Relaxed structures: amorphous Si72Mg23B5 oxynitride with 64% N

A learned potential made each cell by melting and quenching, and DFT then relaxed it at 0 K.

A cell of the glass, with its volume free (B2Mg10N36O21Si31), relaxed in r2SCAN+rVV10:
100
Lattice="10.447 0 0 0 10.447 0 0 0 10.447" pbc="T T T"
N 1.432 5.193 0.025
N 9.692 3.54 0.126
O 4.001 8.858 0.127
N 1.155 9.744 0.055
N 6.569 0.255 0.292
N 1.845 2.364 0.347
Si 8.02 9.97 0.548
Si 8.102 3.476 0.684
Si 0.802 3.811 0.8
O 7.159 4.741 0.854
Si 2.488 8.93 0.864
Si 1.467 0.802 0.98
Si 6.136 5.976 0.989
Mg 4.769 0.154 1.188
Si 8.677 7.682 1.353
O 9.898 6.676 1.667
N 2.779 10.435 1.73
O 7.214 7.019 1.82
N 2.221 7.652 1.829
Mg 2.651 5.697 1.926
N 4.861 5.457 1.972
N 8.501 9.297 2.026
O 0.266 1.034 2.054
O 8.105 3.001 2.295
N 0.848 4.238 2.442
O 5.25 2.668 2.716
Si 10.414 5.656 2.991
Si 5.161 4.285 3.114
N 4.756 0.092 3.368
B 0.473 0.829 3.422
Si 1.573 7.872 3.383
O 0.139 8.655 3.376
Si 2.957 10.41 3.463
Si 9.132 9.316 3.606
Si 8.177 3.992 3.657
N 8.905 5.468 3.699
Mg 7.015 6.651 3.789
Mg 1.721 3.147 3.882
N 1.776 1.081 4.002
Si 5.328 1.598 3.96
O 3.767 4.289 4.011
N 1.241 6.335 3.963
O 5.286 7.941 3.964
N 9.661 0.404 4.083
N 6.525 4.451 4.239
N 2.72 8.885 4.256
Si 6.06 9.603 4.32
N 7.622 8.729 4.39
N 6.833 0.886 4.453
Si 8.462 1.276 4.783
N 8.858 2.929 4.841
Si 4.11 8.3 5.063
N 4.551 2.09 5.414
Si 3.852 3.628 5.555
N 2.164 3.727 5.782
Mg 1.891 5.82 5.778
N 5.137 9.504 5.835
Si 6.504 4.89 5.995
Si 7.836 7.935 5.96
N 9.486 8.471 5.989
N 7.1 6.455 6.128
O 3.626 7.16 6.143
O 4.906 4.609 6.392
Mg 6.31 1.823 6.484
N 8.613 1.088 6.578
Si 8.936 2.882 6.553
Mg 3.523 0.758 7.001
N 7.334 3.584 7.01
O 1.383 7.38 6.958
Si 8.959 9.897 7.009
Si 1.54 3.334 7.319
Si 10.365 7.926 7.33
N 7.46 9.045 7.297
Si 5.842 9.597 7.413
N 10.252 3.203 7.545
Si 2.872 7.889 7.494
O 2.853 9.46 7.494
O 1.71 4.932 7.899
N 5.674 0.73 8.008
N 2.562 2.219 8.088
N 10.241 9.504 8.092
O 9.655 6.79 8.195
O 5.118 8.435 8.239
B 7.437 3.831 8.532
Mg 7.636 6.97 8.754
O 7.978 4.998 8.862
N 3.185 6.929 8.912
Mg 10.059 5.063 9.027
Mg 9.624 2.079 9.213
Si 2.557 5.361 9.271
Si 6.086 1.373 9.546
N 7.291 2.715 9.548
Si 3.165 2.611 9.622
O 3.687 4.184 9.555
Si 4.614 7.668 9.568
Si 10.106 9.455 9.759
N 5.9 6.762 10.004
O 9.225 0.406 10.151
O 4.522 1.766 10.156
N 8.705 8.418 10.209

A cell of the glass, with its volume free (B2Mg10N36O19Si30), relaxed in r2SCAN+rVV10:
97
Lattice="10.2301 0 0 0 10.2301 0 0 0 10.2301" pbc="T T T"
N 1.331 1.918 0.021
O 3.109 4.07 0.066
O 1.598 9.234 0.116
N 7.256 8.051 0.347
Mg 2.779 0.582 0.432
Si 4.48 4.769 0.512
N 10.055 7.104 0.476
N 5.876 3.77 0.603
O 4.537 9.533 0.552
Si 8.412 6.751 0.779
Si 1.159 7.976 1.034
N 7.396 1.492 1.491
Si 0.623 2.155 1.535
N 9.572 3.381 1.581
N 2.847 7.59 1.729
Si 6.126 2.678 1.906
Si 3.9 8.964 1.975
N 0.031 0.64 2.095
O 4.307 5.299 2.075
Si 6.965 8.291 2.077
N 4.668 2.145 2.422
N 7.775 6.716 2.416
N 2.766 0.065 2.503
Si 8.562 0.664 2.526
O 0.668 8.411 2.626
Si 3.097 6.214 2.685
N 1.727 2.71 2.775
O 1.646 5.456 2.792
N 5.301 8.562 2.916
N 7.991 9.383 2.929
Si 3.214 1.761 3.023
Si 8.74 3.346 3.051
Si 1.104 9.936 3.067
N 7.046 3.745 3.192
Mg 9.27 7.666 3.395
Si 1.297 4.118 3.66
Mg 6.448 5.873 3.695
N 8.799 1.811 3.813
O 9.784 4.315 4.075
O 3.687 6.266 4.251
B 5.414 8.579 4.425
N 3.224 1.651 4.725
O 6.141 1.626 4.758
Si 6.597 3.215 4.787
N 1.002 9.999 4.794
N 6.448 7.758 4.934
Mg 7.676 9.434 4.944
N 2.148 4.238 5.133
O 9.291 8.161 5.213
Si 4.702 1.084 5.317
N 5.372 4.351 5.306
Si 3.658 4.972 5.272
N 4.728 9.58 5.362
Si 9.175 1.772 5.489
Si 1.841 1.034 5.574
O 7.909 5.803 5.662
N 0.59 2.203 5.916
N 8.039 3.158 5.88
Si 8.993 4.626 5.9
Si 10.045 9.336 6.024
N 8.772 0.322 6.234
Si 7.038 7.093 6.397
Si 1.27 3.67 6.583
O 2.787 8.016 6.692
O 4.868 1.778 6.831
Si 3.742 9.318 6.78
N 0.061 4.842 6.86
O 3.717 5.168 6.906
N 2.691 0.463 6.982
Si 5.404 4.901 7.026
N 5.74 6.507 7.268
N 0.508 8.884 7.5
Mg 6.859 2.044 7.582
O 7.864 7.8 7.6
B 1.613 7.999 7.587
Si 3.462 1.79 7.818
N 2.331 3.091 7.844
N 6.111 3.884 8.086
Mg 3.736 6.734 8.191
O 4.605 9.099 8.191
O 1.829 7.031 8.514
Mg 0.128 6.148 8.737
Mg 8.066 9.151 8.918
Mg 0.6 0.108 9.081
N 6.638 0.509 9.052
Mg 6.427 6.905 9.123
N 3.983 1.325 9.296
Si 5.044 0.048 9.353
N 8.18 2.835 9.42
Si 1.835 3.395 9.512
Si 6.927 4.037 9.527
N 0.523 4.394 9.546
O 9.08 0.302 9.804
O 4.768 6.04 9.776
N 8.111 5.319 9.971
Si 7.807 1.269 10.053
Si 9.31 3.972 10.178

A cell of the glass, with its volume free (B2Mg10N36O21Si31), relaxed in r2SCAN+rVV10:
100
Lattice="10.4456 0 0 0 10.4456 0 0 0 10.4456" pbc="T T T"
N 1.112 2.738 0.221
Si 8.697 3.787 0.464
Mg 2.563 4.132 0.454
Si 1.472 9.254 0.539
O 7.094 3.941 0.722
N 8.991 5.491 0.705
Si 10.308 6.597 0.902
N 5.659 9.098 0.881
N 0.614 0.118 1.058
Si 5.068 0.274 1.082
Si 5.816 3.053 1.133
Si 7.9 6.768 1.058
Mg 9.331 9.56 1.203
N 6.35 1.429 1.312
N 9.08 2.316 1.271
Si 0.361 1.775 1.409
N 1.134 5.746 1.614
N 4.067 6.273 1.604
N 2.422 8.485 1.712
O 9.169 7.601 1.786
Si 5.201 7.671 1.929
O 6.613 6.793 2.015
N 3.807 0.398 2.154
Si 7.901 1.465 2.246
Si 2.451 6.809 2.153
N 5.29 3.573 2.669
N 2.756 4.091 2.658
N 8.565 0.058 2.774
Si 4.196 4.925 2.792
N 0.89 2.453 2.888
Si 1.028 4.224 2.89
Si 3.281 9.416 2.915
Mg 3.062 2.083 2.983
N 4.55 8.306 3.414
O 7.553 2.381 3.58
N 2.296 6.742 3.84
O 0.052 8.845 3.828
N 10.227 4.8 3.909
Si 6.376 3.377 4.004
Mg 0.334 6.888 4.143
O 7.081 4.854 4.228
N 4.769 5.673 4.214
Si 9.186 9.978 4.231
N 2.395 9.661 4.379
B 0.954 9.767 4.449
B 6.138 5.814 4.516
Si 3.785 7.071 4.524
Mg 0.994 2.094 4.843
N 3.137 1.649 5.038
N 0.098 0.312 5.098
O 6.501 6.958 5.152
N 7.996 9.286 5.179
Si 9.503 4.915 5.45
Si 7.862 7.7 5.52
N 5.764 2.882 5.568
N 9.289 6.708 5.615
Si 3.267 0.046 5.675
Si 4.076 2.652 5.986
O 3.102 4.022 6.096
O 3.769 7.192 6.15
O 4.774 10.169 6.236
O 0.471 4.76 6.332
N 8.311 4.048 6.588
Mg 6.693 10.112 6.574
Si 7.063 2.767 6.775
O 7.73 1.293 6.988
O 2.421 10.189 7.022
Mg 0.511 0.02 7.128
O 7.778 7.731 7.234
Si 9.396 7.375 7.324
N 3.75 2.32 7.749
Si 3.041 3.879 7.738
Si 3.584 6.681 7.696
N 10.373 8.641 7.723
Si 0.792 5.412 7.791
N 1.888 6.715 8.058
Si 8.433 4.738 8.232
N 4.163 5.108 8.215
O 0.06 1.5 8.299
N 6.249 2.861 8.342
N 9.681 5.969 8.266
Mg 3.97 9.666 8.286
N 1.535 4.055 8.524
Mg 6.34 7.31 8.452
O 4.421 7.73 8.555
O 6.297 9.436 8.567
N 6.941 5.407 8.747
Si 1.102 8.091 8.797
Mg 8.547 1.308 8.869
Si 5.62 4.425 8.917
Si 4.834 2.113 9.046
Si 0.418 2.833 9.161
N 9.152 3.485 9.255
O 2.167 9.251 9.42
O 4.621 0.691 9.846
Si 6.887 9.255 10.063
O 7.506 7.691 10.171
O 8.142 10.259 10.198
N 4.703 3.418 10.261
N 0.445 7.876 10.385

A cell of the glass, with its volume free (B2Mg9N36O20Si31), relaxed in r2SCAN+rVV10:
98
Lattice="10.3141 0 0 0 10.3141 0 0 0 10.3141" pbc="T T T"
N 5.107 4.698 0.316
N 0.808 6.45 0.454
N 7.693 9.131 0.462
N 8.245 3.489 0.632
Si 5.015 7.886 0.631
O 10.143 10.236 0.632
Mg 6.122 0.301 0.701
Si 9.947 3.558 0.811
Si 7.938 7.531 0.947
N 3.428 7.297 0.99
O 6.343 7.012 1.249
Si 2.15 1.8 1.326
O 0.595 2.349 1.264
O 3.053 3.219 1.339
Si 8.738 10.151 1.329
O 4.918 9.317 1.418
O 5.636 2.39 1.507
Si 4.574 3.69 1.547
O 7.728 1.156 1.694
Si 7.254 2.696 1.679
Si 0.249 6.336 2.027
N 9.116 7.249 2.231
Mg 3.062 9.296 2.313
N 10.112 4.526 2.368
N 2.506 0.903 2.707
Mg 3.633 6.317 2.816
N 7.38 3.693 3.108
N 8.76 9.831 3.057
N 4.659 4.384 3.227
N 1.472 6.16 3.391
Si 9.558 8.41 3.449
N 0.87 8.658 3.526
Si 9.012 3.765 3.563
Si 0.94 4.599 3.794
N 2.05 3.404 3.995
Si 6.226 4.564 3.998
O 6.562 6.169 4.031
Si 2.394 1.673 4.159
N 9.514 2.24 4.193
N 3.464 7.972 4.171
Si 8.721 0.709 4.253
Si 1.773 7.641 4.434
Si 3.597 3.85 4.638
N 7.106 1.026 4.839
O 8.791 7.611 4.805
N 9.824 4.585 4.92
N 3.894 2.186 5.002
Si 7.257 7.127 5.131
O 6.282 8.479 5.051
O 1.62 0.802 5.328
Si 4.43 8.405 5.451
O 9.386 10.188 5.517
N 6.456 4.005 5.61
N 3.554 5.196 5.607
Si 9.836 3.006 5.841
Si 6.463 10.072 5.8
N 4.756 9.986 5.939
Si 7.02 2.396 5.977
O 1.278 7.507 6.026
Mg 9.484 6.202 6.201
Si 4.26 1.259 6.354
B 4.115 5.848 6.657
N 7.361 6.466 6.672
N 8.514 2.533 6.76
N 0.93 2.95 6.762
N 4.326 7.335 6.815
Si 1.452 1.369 6.871
N 5.799 1.755 7.022
Si 6.604 4.986 7.075
Si 9.229 10.013 7.097
N 7.399 9.893 7.341
N 3.006 1.068 7.515
O 9.643 8.504 7.6
O 0.27 0.477 7.746
O 4.992 5.143 7.661
Si 0.867 7.629 7.668
N 0.168 6.114 7.925
Mg 1.398 4.403 8.131
B 4.73 7.69 8.101
Si 6.486 0.847 8.3
O 7.223 4.349 8.385
Mg 7.624 7.95 8.54
Mg 8.562 2.989 8.822
O 3.885 3.029 8.907
N 1.869 8.182 8.888
N 2.851 5.561 9.032
Si 3.6 1.419 9.084
O 5.1 0.593 9.213
Si 4.175 4.602 9.237
N 5.375 7.896 9.214
O 7.518 1.392 9.343
Si 9.954 5.856 9.541
N 10.263 4.156 9.593
Mg 1.126 9.959 9.611
N 8.421 6.555 9.923
Si 2.337 6.886 10.003
N 2.547 0.942 10.248
Mg 7.044 5.074 10.223

A cell of the glass, with its volume free (B3Mg10N37O21Si31), relaxed in r2SCAN+rVV10:
102
Lattice="10.5529 0 0 0 10.5529 0 0 0 10.5529" pbc="T T T"
N 8.911 1.024 0.058
Si 5.924 8.882 0.122
N 2.183 7.225 0.29
O 4.509 1.534 0.412
Mg 6.473 0.895 0.495
O 4.271 8.849 0.547
Mg 10.451 10.068 0.571
Si 1.128 5.922 0.796
N 10.004 6.336 0.847
Si 8.865 2.418 1.075
N 4.689 6.295 1.167
Si 3.583 7.514 1.252
O 9.308 8.828 1.44
N 6.615 9.535 1.496
N 7.229 2.398 1.694
Si 4.067 2.191 1.811
B 6.448 3.562 1.846
N 4.937 3.668 1.753
O 1.65 4.971 2.043
N 2.347 2.362 2.18
N 10.114 2.712 2.293
Si 9.581 7.128 2.349
N 6.847 4.847 2.355
Si 5.158 5.301 2.422
Si 8.029 9.299 2.375
O 1.62 10.15 2.379
Si 1.144 3.517 2.626
Mg 5.053 9.572 2.734
N 3.359 8.133 2.926
Si 2.503 0.869 3.002
N 4.233 0.854 2.971
O 9.421 5.589 3.138
N 0.452 7.623 3.072
N 8.155 7.789 3.235
Si 1.705 8.626 3.176
N 8.207 0.097 3.38
Si 8.021 4.996 3.579
Mg 7.111 1.785 3.796
N 4.462 5.806 3.864
Si 9.841 2.73 4.049
B 7.061 7.34 4.065
O 8.339 3.465 4.187
N 5.89 8.214 4.161
Si 4.364 7.449 4.268
N 0.723 3.582 4.365
B 8.996 0.149 4.552
O 2.197 0.956 4.602
O 4.387 3.269 4.601
N 7.216 5.984 4.702
O 1.606 9.007 4.77
N 9.738 1.347 5.009
Mg 10.078 8.064 4.956
Mg 4.368 1.445 5.107
Si 4.074 4.733 5.109
O 2.544 5.093 5.516
N 6.37 1.245 5.632
Mg 6.908 9.733 5.553
Si 2.128 10.252 5.638
O 3.721 7.704 5.748
N 9.049 9.743 5.652
Si 1.428 3.988 5.895
Si 6.694 5.422 6.195
O 3.663 10.195 6.187
O 9.726 6.792 6.263
Si 10.031 0.382 6.457
N 5.016 5.242 6.458
O 2.323 2.748 6.566
O 7.211 3.845 6.702
N 1.049 10.346 6.833
Si 6.436 2.264 6.929
Si 4.201 8.739 6.936
N 5.829 8.955 7.067
O 7.16 6.551 7.238
N 0.56 4.568 7.282
Si 10.246 6.112 7.55
N 4.906 2.713 7.681
Si 4.886 4.452 7.945
Si 3.17 2.586 7.979
N 10.06 1.102 8.066
O 7.474 1.924 8.294
O 3.29 8.497 8.326
Si 1.128 0.376 8.449
N 1.152 6.766 8.356
O 8.137 9.917 8.398
Si 6.634 9.251 8.472
Si 1.628 5.064 8.601
Mg 7.902 3.809 8.683
N 3.243 4.333 8.669
N 2.496 1.318 8.809
N 8.905 5.699 8.821
Si 7.151 6.342 8.843
Si 8.642 0.836 8.935
N 6.086 4.954 9.103
Si 1.859 8.084 9.225
N 6.728 7.812 9.576
N 1.147 9.601 9.572
N 5.788 10.198 9.573
Mg 3.808 0.113 9.802
N 0.84 4.73 10.084
Si 9.709 5.144 10.252
O 8.842 3.749 10.55
Mg 4.536 4.723 10.484

A cell of the glass, with its volume free (B2Mg10N36O21Si31), relaxed in r2SCAN+rVV10:
100
Lattice="10.445 0 0 0 10.445 0 0 0 10.445" pbc="T T T"
B 8.517 1.455 0.336
Si 5.516 7.7 0.299
Si 6.308 10.437 0.27
O 1.007 0.556 0.448
Si 1.073 6.839 0.449
N 8.115 0.047 0.498
Si 6.491 2.738 0.813
N 5.594 4.213 0.813
O 9.905 6.784 0.849
N 5.588 1.335 1.027
Si 1.308 9.531 0.987
N 8.148 2.562 1.141
N 5.733 9.121 1.147
N 0.677 4.314 1.537
Mg 1.25 2.185 1.618
N 4.621 6.876 1.572
Si 4.746 5.165 1.921
N 1.966 6.765 1.966
N 2.655 9.389 2.035
Si 8.652 9.842 1.959
N 10.333 9.23 2.069
Mg 4.169 0.489 2.232
Mg 9.236 3.849 2.239
Si 9.619 7.645 2.175
O 8.072 8.255 2.241
O 3.322 4.467 2.306
Si 3.364 7.88 2.374
Si 1.842 5.11 2.467
O 2.489 1.518 3.032
O 10.166 2.352 3.02
Mg 6.135 7.991 2.989
N 8.292 0.323 3.317
O 6.268 2.677 3.437
O 5.549 5.223 3.366
N 9.93 6.861 3.587
N 8.169 4.748 3.692
N 4.187 8.279 3.941
Mg 1.405 9.371 3.937
Si 6.913 1.162 3.966
Si 6.639 4.194 4.019
Si 9.454 1.417 4.107
O 1.552 5.165 4.104
N 5.356 0.447 4.247
Si 8.736 6.063 4.501
Si 2.091 1.527 4.609
Si 0.684 6.418 4.688
O 0.456 0.843 4.754
O 7.642 7.194 4.911
Si 4.331 9.718 5.016
N 8.107 1.902 5.087
O 1.655 7.631 5.059
Mg 4.831 2.297 5.332
N 2.675 0.012 5.363
N 2.828 2.811 5.411
Mg 3.572 6.896 5.428
N 6.31 4.007 5.71
O 9.929 5.836 5.731
O 3.904 4.958 5.938
B 2.925 3.938 6.255
N 5.489 6.927 6.313
Si 7.478 2.8 6.395
Si 7.049 7.672 6.415
Si 5.449 5.25 6.605
N 7.501 9.33 6.623
N 4.832 9.453 6.651
N 6.203 1.621 6.948
Si 1.979 0.02 7.038
Si 6.266 10.258 7.267
N 8.58 3.534 7.4
O 0.363 10.339 7.418
Mg 9.311 8.998 7.493
N 2.363 4.165 7.58
O 2.214 1.462 7.772
Mg 9.522 5.755 7.776
N 7.84 6.933 7.759
N 2.879 6.986 7.838
O 0.18 7.618 7.818
Si 4.102 8.334 7.841
N 2.675 9.341 8.051
N 5.745 5.143 8.28
Si 1.593 8.074 8.459
Si 5.717 1.833 8.625
Si 2.616 2.791 8.612
Si 2.647 5.513 8.637
Si 6.5 6.639 8.76
N 4.3 2.724 8.938
N 6.027 0.183 8.988
Si 8.433 3.209 9.011
N 5.22 7.862 9.045
Mg 0.51 1.139 9.078
O 9.115 1.731 9.503
N 6.747 2.951 9.454
Si 5.094 4.182 9.561
N 1.224 5.705 9.619
O 9.451 4.349 9.696
N 1.451 2.874 9.828
O 3.703 5.103 9.807
N 1.385 8.336 10.181
Si 0.597 4.24 10.27
O 6.801 6.673 10.397
